Relaxed crystal structures

LiMg5B10C2 (Amm2), relaxed in r2SCAN:
{"group": "Amm2", "cell": {"a": 7, "b": 8.952, "c": 5.177}, "sites": [["C", "4c", 0.2513, 0, 0], ["B", "8f", 0.25, 0.3336, 0.0003], ["B", "4c", 0.2506, 0, 0.3209], ["B", "8f", 0.2498, 0.1593, 0.839], ["Li", "2a", 0, 0, 0.6603], ["Mg", "2b", 0.5, 0, 0.6611], ["Mg", "4d", 0, 0.3307, 0.6696], ["Mg", "4e", 0.5, 0.3305, 0.6692]]}

Mg3B5C (P-6m2), relaxed in r2SCAN:
{"group": "P-6m2", "cell": {"a": 3, "c": 10.536}, "sites": [["Mg", "2g", 0, 0, 0.1763], ["Mg", "1b", 0, 0, 0.5], ["B", "1c", "1/3", "2/3", 0], ["C", "1e", "2/3", "1/3", 0], ["B", "2h", "1/3", "2/3", 0.3332], ["B", "2i", "2/3", "1/3", 0.3345]]}

NaMg5B10C2 (Amm2), relaxed in r2SCAN:
{"group": "Amm2", "cell": {"a": 7.146, "b": 9.008, "c": 5.203}, "sites": [["C", "4c", 0.2575, 0, 0], ["B", "8f", 0.2557, 0.3324, -0.0019], ["B", "4c", 0.2554, 0, 0.317], ["B", "8f", 0.2569, 0.1606, 0.8387], ["Na", "2a", 0, 0, 0.6682], ["Mg", "2b", 0.5, 0, 0.6595], ["Mg", "4d", 0, 0.3304, 0.6701], ["Mg", "4e", 0.5, 0.3306, 0.6672]]}

Mg3B6C (P6/m), relaxed in r2SCAN:
{"group": "P6/m", "cell": {"a": 7.884, "c": 3.544}, "sites": [["Mg", "6k", 0.2807, 0.8645, 0.5], ["B", "6j", 0.2392, 0.0536, 0], ["B", "6j", 0.48, 0.1021, 0], ["C", "2c", "1/3", "2/3", 0]]}

Mg3B7 (P6/m), relaxed in r2SCAN:
{"group": "P6/m", "cell": {"a": 8.037, "c": 3.534}, "sites": [["Mg", "6k", 0.2803, 0.859, 0.5], ["B", "6j", 0.2347, 0.0466, 0], ["B", "6j", 0.4746, 0.0949, 0], ["B", "2c", "1/3", "2/3", 0]]}

Mg3B5C (P-6m2), relaxed in PBEsol:
{"group": "P-6m2", "cell": {"a": 2.997, "c": 10.541}, "sites": [["Mg", "2g", 0, 0, 0.1765], ["Mg", "1b", 0, 0, 0.5], ["B", "1c", "1/3", "2/3", 0], ["C", "1e", "2/3", "1/3", 0], ["B", "2h", "1/3", "2/3", 0.3336], ["B", "2i", "2/3", "1/3", 0.3347]]}

Mg3B5C (Amm2), relaxed in r2SCAN:
{"group": "Amm2", "cell": {"a": 3.492, "b": 3.001, "c": 15.63}, "sites": [["C", "2a", 0, 0, 0], ["B", "2a", 0, 0, 0.1059], ["B", "2a", 0, 0, 0.3332], ["B", "2a", 0, 0, 0.4451], ["B", "2a", 0, 0, 0.6624], ["B", "2a", 0, 0, 0.776], ["Mg", "2b", 0.5, 0, 0.2204], ["Mg", "2b", 0.5, 0, 0.5554], ["Mg", "2b", 0.5, 0, 0.8855]]}

Mg3B5C (R32), relaxed in r2SCAN:
{"group": "R32", "cell": {"a": 5.202, "c": 10.487}, "sites": [["C", "3a", 0, 0, 0], ["B", "6c", 0, 0, 0.3323], ["B", "9d", 0.3205, 0, 0], ["Mg", "9e", 0.6693, 0, 0.5]]}

Mg3B5C (P-62m), relaxed in r2SCAN:
{"group": "P-62m", "cell": {"a": 5.193, "c": 7.019}, "sites": [["B", "1a", 0, 0, 0], ["C", "2c", "1/3", "2/3", 0], ["B", "3f", 0.3441, 0, 0], ["B", "1b", 0, 0, 0.5], ["B", "2d", "1/3", "2/3", 0.5], ["B", "3g", 0.3336, 0, 0.5], ["Mg", "6i", 0.6693, 0, 0.257]]}

Mg3B5C (Cmmm), relaxed in r2SCAN:
{"group": "Cmmm", "cell": {"a": 2.996, "b": 15.596, "c": 7.016}, "sites": [["C", "4i", 0, 0.1122, 0], ["B", "4i", 0, 0.2219, 0], ["B", "4i", 0, 0.443, 0], ["B", "4j", 0, 0.1113, 0.5], ["B", "4j", 0, 0.2222, 0.5], ["B", "4j", 0, 0.4441, 0.5], ["Mg", "4k", 0, 0, 0.2577], ["Mg", "8n", 0, 0.3326, 0.2558]]}
